Relaxed structures from a DFT study of these cases:
- tetrakis(dimethylamido)hafnium adsorbed on a full inhibitor layer of CF3COOH (bound by CF3COOH + OH* → C2O2F3* + H2O; 3.4 per nm²) on amorphous SiO2 with 4.1 OH per nm²
- the reaction [C2F3O2]* + Hf(NMe2)4 → NMe2* + [C2F3O2]Hf(NMe2)3 (Hf(NMe2)4 = tetrakis(dimethylamido)hafnium) at a full inhibitor layer of CF3COOH (bound by CF3COOH + OH* → C2O2F3* + H2O; 3.4 per nm²) on amorphous SiO2 with 4.1 OH per nm²
- the reaction O-H* + Hf(NMe2)4 → O-Hf(NMe2)3* + HNMe2 (Hf(NMe2)4 = tetrakis(dimethylamido)hafnium) at a full inhibitor layer of CF3COOH (bound by CF3COOH + OH* → C2O2F3* + H2O; 3.4 per nm²) on amorphous SiO2 with 4.1 OH per nm²
- tetrakis(dimethylamido)hafnium adsorbed on a full inhibitor layer of CF3COOH (bound by CF3COOH + OH* → C2O2F3* + H2O; 3.4 per nm²), less one molecule per cell, on amorphous SiO2 with 4.1 OH per nm²
- the reaction [C2F3O2]* + Hf(NMe2)4 → NMe2* + [C2F3O2]Hf(NMe2)3 (Hf(NMe2)4 = tetrakis(dimethylamido)hafnium) at a full inhibitor layer of CF3COOH (bound by CF3COOH + OH* → C2O2F3* + H2O; 3.4 per nm²), less one molecule per cell, on amorphous SiO2 with 4.1 OH per nm²
- the reaction O-H* + Hf(NMe2)4 → O-Hf(NMe2)3* + HNMe2 (Hf(NMe2)4 = tetrakis(dimethylamido)hafnium) at a full inhibitor layer of CF3COOH (bound by CF3COOH + OH* → C2O2F3* + H2O; 3.4 per nm²), less one molecule per cell, on amorphous SiO2 with 4.1 OH per nm²

They can include metastable forms and reference structures, such as a clean host or a free molecule. Learned potentials proposed many of the starting structures, and made any amorphous part.

A slab (C16F12H32HfN4O64Si29), relaxed in r2SCAN+rVV10 with the first 34 atoms held:
158
Lattice="12.0481 0 0 -0.1842 12.0409 0 0 0 30" pbc="T T F"
H 6.495 8.504 6
H 1.397 2.37 6.221
H 5.891 4.253 6.189
H 11.44 11.547 6.236
O 0.269 11.591 6.618
O 0.771 2.226 6.933
O 8.161 3.645 7.092
H 10.633 4.226 7.212
Si 6.606 3.958 7.436
Si 6.571 8.685 7.449
Si 0.771 0.764 7.654
O 7.192 10.182 7.744
H 2.94 4.14 7.884
Si 9.444 3.98 8.027
O 5.941 2.668 8.148
O 7.549 7.546 8.092
O 5.076 8.57 8.086
O 2.237 0.405 8.21
O 6.488 5.182 8.481
O 9.145 0.083 8.704
O 11.695 0.874 8.784
O 9.067 5.368 8.81
O 3.884 10.753 8.875
O 9.703 2.679 8.951
Si 7.654 6.183 8.968
Si 7.948 10.878 9.001
Si 3.326 0.06 9.346
Si 10.2 1.178 9.301
Si 4.285 9.267 9.312
O 8.806 9.659 9.647
O 2.968 8.441 9.835
O 6.863 11.426 10.101
O 5.329 9.28 10.562
O 2.308 11.819 10.685
Si 3.008 4.285 9.33
O 2.976 5.879 9.471
O 4.474 1.166 9.663
Si 5.361 2.519 9.659
O 4.386 3.752 9.99
O 1.812 3.533 10.133
O 7.307 6.452 10.516
Si 2.835 7.02 10.576
O 6.569 2.649 10.755
O 10.346 1.089 10.906
Si 9.2 9.495 11.222
O 1.396 6.772 11.299
O 11.764 3.265 11.591
O 4.127 7.027 11.568
O 10.683 9.997 11.55
Si 1.345 3.283 11.668
O 9.016 7.975 11.708
Si 7.083 11.486 11.717
Si 10.506 2.326 11.935
O 9.081 3.159 11.867
Si 7.672 7.108 11.936
Si 4.963 8.391 11.914
Si 7.596 2.446 11.982
O 7.926 0.876 12.062
O 8.164 10.367 12.093
Si 2.017 0.248 12.158
O 1.951 1.882 12.233
O 0.35 11.724 12.392
O 6.402 7.947 12.5
O 1.807 4.551 12.594
O 5.837 11.331 12.73
Si 1.262 6.083 12.774
O 4.006 9.241 12.884
Si 11.415 10.558 12.881
O 8.047 5.97 13.007
O 2.805 11.599 13.246
O 10.778 1.779 13.426
O 7.06 2.89 13.452
O 11.854 5.966 13.503
O 0.146 9.28 13.499
H 9.161 3.845 13.636
O 2.009 7.206 13.685
O 10.33 11.239 13.913
Si 3.401 10.278 13.976
Si 1.207 8.437 14.402
Si 5.93 11.41 14.394
Si 10.185 0.688 14.459
O 9.219 4.243 14.52
Si 8.657 5.753 14.471
O 6.08 0.926 14.82
O 8.694 1.178 14.778
Si 7.286 1.972 14.787
O 2.306 9.497 14.888
Si 11.418 6.359 15.043
O 9.849 6.724 14.965
O 7.585 8.153 14.996
H 7.384 9.799 14.98
O 4.588 10.724 14.955
O 7.276 10.767 14.955
H 0.125 3.394 15.059
H 1.488 4.529 15.172
O 0.946 0.126 15.435
O 0.289 7.649 15.51
O 3.734 5.06 15.625
O 7.398 6.01 15.573
C 7.049 7.276 15.634
C 0.656 4.091 15.717
F 4.782 7.714 15.674
O 10.923 0.865 15.948
O 7.237 2.944 16.134
C 0.127 0.513 16.218
N 11.772 5.129 16.211
H 10.325 3.593 16.474
C 5.83 7.61 16.506
H 9.845 8.954 16.543
H 1.064 3.545 16.566
C 3.257 5.173 16.735
C 10.699 4.478 16.989
O 2.366 6.002 17.14
F 6.02 8.786 17.102
H 11.471 9.406 17.1
H 9.874 5.165 17.163
C 7.288 2.36 17.339
H 3.239 8.369 17.269
F 4.611 3.301 17.392
F 5.574 6.695 17.429
C 10.525 8.96 17.409
O 7.285 1.186 17.558
C 0.408 0.659 17.733
C 3.718 4.189 17.851
H 8.68 7.078 17.861
H 2.893 9.967 17.934
F 1.671 0.369 18.002
H 11.103 4.16 17.95
Hf 0.575 6.755 18.017
N 10.734 7.625 17.953
F 0.158 1.914 18.14
F 7.201 4.632 18.135
C 2.904 8.892 18.16
H 10.08 9.618 18.168
F 2.667 3.485 18.327
F 11.474 11.88 18.424
C 7.447 3.374 18.492
C 9.509 7.183 18.584
N 1.596 8.42 18.553
F 8.73 3.313 18.916
F 4.273 4.828 18.89
H 3.65 8.734 18.956
H 9.627 6.222 19.084
H 9.169 7.906 19.34
F 6.663 3.048 19.511
H 1.056 10.222 19.523
N 0.551 5.681 19.736
C 1.106 9.143 19.716
H 10.711 4.733 19.856
H 0.106 8.804 19.995
H 2.498 6.435 20.083
C 11.639 4.838 20.415
H -0.003 3.829 20.578
C 1.751 5.8 20.561
H 1.768 8.998 20.583
H 2.207 4.817 20.735
H 11.381 5.247 21.403
H 1.51 6.236 21.541

A slab (C8F9H14NO62Si29), relaxed in r2SCAN+rVV10 with the first 34 atoms held:
123
Lattice="12.0481 0 0 -0.1842 12.0409 0 0 0 30" pbc="T T F"
H 6.495 8.504 6
H 1.397 2.37 6.221
H 5.891 4.253 6.189
H 11.44 11.547 6.235
O 0.269 11.591 6.618
O 0.771 2.226 6.933
O 8.161 3.645 7.092
H 10.633 4.226 7.212
Si 6.606 3.958 7.436
Si 6.571 8.685 7.449
Si 0.771 0.764 7.654
O 7.192 10.182 7.744
H 2.94 4.14 7.884
Si 9.444 3.98 8.027
O 5.941 2.668 8.148
O 7.549 7.546 8.092
O 5.076 8.57 8.086
O 2.237 0.405 8.21
O 6.488 5.182 8.481
O 9.145 0.083 8.704
O 11.695 0.874 8.784
O 9.067 5.368 8.81
O 3.884 10.753 8.875
O 9.703 2.679 8.951
Si 7.654 6.183 8.968
Si 7.948 10.878 9.001
Si 3.326 0.06 9.346
Si 10.2 1.178 9.301
Si 4.285 9.267 9.312
O 8.806 9.659 9.647
O 2.968 8.441 9.835
O 6.863 11.426 10.101
O 5.329 9.28 10.562
O 2.308 11.819 10.685
Si 3.008 4.3 9.334
O 2.99 5.894 9.477
O 4.475 1.166 9.662
Si 5.36 2.519 9.661
O 4.383 3.752 9.988
O 1.805 3.589 10.161
O 7.322 6.455 10.522
Si 2.844 7.027 10.592
O 6.556 2.649 10.775
O 10.331 1.079 10.903
Si 9.211 9.494 11.211
O 1.413 6.793 11.325
O 10.693 10.031 11.463
O 11.754 3.244 11.587
O 4.143 7.03 11.576
Si 1.332 3.308 11.689
O 9.036 7.978 11.714
Si 7.091 11.47 11.717
Si 10.497 2.309 11.935
O 9.073 3.147 11.873
Si 7.692 7.108 11.945
Si 4.976 8.397 11.922
O 7.932 0.861 12.047
Si 7.594 2.426 11.992
Si 2.023 0.286 12.145
O 8.182 10.362 12.092
O 1.997 1.922 12.228
O 0.324 11.832 12.314
O 6.422 7.961 12.508
O 1.716 4.573 12.656
Si 1.177 6.115 12.792
Si 11.462 10.595 12.767
O 5.861 11.31 12.752
O 4.002 9.232 12.893
O 8.049 5.983 13.033
O 2.781 11.594 13.231
O 0.307 9.353 13.263
O 10.768 1.76 13.423
O 11.713 6.09 13.404
O 7.068 2.809 13.485
H 9.247 3.823 13.635
O 1.931 7.179 13.773
O 10.398 11.193 13.866
Si 3.371 10.274 13.972
Si 10.234 0.626 14.437
Si 1.144 8.497 14.362
Si 5.939 11.317 14.416
O 9.297 4.221 14.517
Si 8.644 5.696 14.502
F 4.605 5.732 14.559
H 11.943 3.719 14.663
O 8.722 1.035 14.76
Si 7.344 1.874 14.801
O 6.154 0.817 14.906
O 2.273 9.513 14.895
Si 11.374 6.482 14.986
O 9.752 6.741 15.018
O 7.233 10.549 14.959
O 4.555 10.71 14.959
H 7.175 9.6 15.133
O 1.053 0.435 15.268
O 0.029 7.916 15.381
O 7.294 5.698 15.491
O 6.725 7.876 15.505
C 6.455 6.711 15.594
C 0.057 3.906 15.722
C 4.997 6.22 15.75
O 10.971 0.777 15.926
H 1.054 3.534 15.989
N -0.032 5.322 16.019
C 0.228 0.63 16.115
O 7.339 2.881 16.112
F 4.195 7.225 16.081
H 11.355 3.338 16.284
F 4.881 5.253 16.659
C 7.836 2.518 17.301
C 0.263 5.624 17.414
F 9.091 4.513 17.526
C 0.582 0.697 17.618
H 0.19 6.695 17.602
O 8.046 1.407 17.68
H 1.282 5.304 17.659
F 1.873 0.964 17.776
C 8.152 3.77 18.149
H 11.62 5.104 18.087
F 0.132 11.548 18.176
F 11.917 1.63 18.255
F 7.066 4.533 18.314
F 8.619 3.425 19.338

A molecule (C8F3H18HfN3O2), relaxed in r2SCAN+rVV10:
35
C8F3H18HfN3O2
O 0.109 -1.855 -3.872
C 0.441 -1.749 -2.723
O -0.131 -1.041 -1.793
C 1.665 -2.53 -2.179
F 2.49 -1.71 -1.487
F 1.26 -3.491 -1.323
F 2.372 -3.104 -3.142
Hf -0.237 0.078 -0.103
C -1.637 -1.176 2.464
N -0.56 -1.073 1.506
C 0.491 -2.052 1.732
H -1.276 -1.017 3.488
H -2.401 -0.426 2.255
H -2.11 -2.168 2.434
H 1.298 -1.938 0.997
H 0.12 -3.081 1.645
H 0.942 -1.935 2.727
C 1.808 1.914 -0.974
N 1.45 1.117 0.187
C 2.454 1.154 1.225
H 1.03 1.851 -1.748
H 2.747 1.574 -1.43
H 1.918 2.977 -0.719
H 2.145 0.539 2.072
H 3.422 0.78 0.863
H 2.613 2.177 1.591
C -3.025 0.736 -0.599
N -1.763 1.371 -0.261
C -1.86 2.811 -0.203
H -2.913 -0.356 -0.651
H -3.799 0.944 0.153
H -3.403 1.067 -1.576
H -0.89 3.246 0.042
H -2.195 3.233 -1.161
H -2.577 3.133 0.564

A molecule (C8F3H18HfN3O2), relaxed in r2SCAN+rVV10:
35
C8F3H18HfN3O2
O 0.307 -0.719 -2.316
C 0.41 -1.9 -1.921
O 0.33 -2.217 -0.702
C 0.623 -3.041 -2.935
F 1.697 -3.766 -2.6
F -0.447 -3.852 -2.932
F 0.794 -2.58 -4.171
Hf 0.008 -0.068 -0.086
C -1.244 -0.321 2.792
N -0.209 -0.649 1.836
C 0.731 -1.613 2.378
H -0.819 0.119 3.705
H -1.942 0.401 2.365
H -1.812 -1.212 3.098
H 1.51 -1.857 1.649
H 0.237 -2.555 2.655
H 1.228 -1.223 3.278
C 1.934 1.898 -1.215
N 1.608 1.143 -0.015
C 2.515 1.441 1.073
H 1.226 1.683 -2.02
H 2.938 1.652 -1.588
H 1.906 2.98 -1.023
H 2.239 0.875 1.963
H 3.552 1.192 0.81
H 2.492 2.509 1.328
C -2.799 0.155 -0.562
N -1.641 1.018 -0.418
C -1.944 2.414 -0.619
H -2.524 -0.9 -0.4
H -3.58 0.388 0.175
H -3.243 0.222 -1.564
H -1.04 3.014 -0.512
H -2.362 2.597 -1.619
H -2.679 2.774 0.114
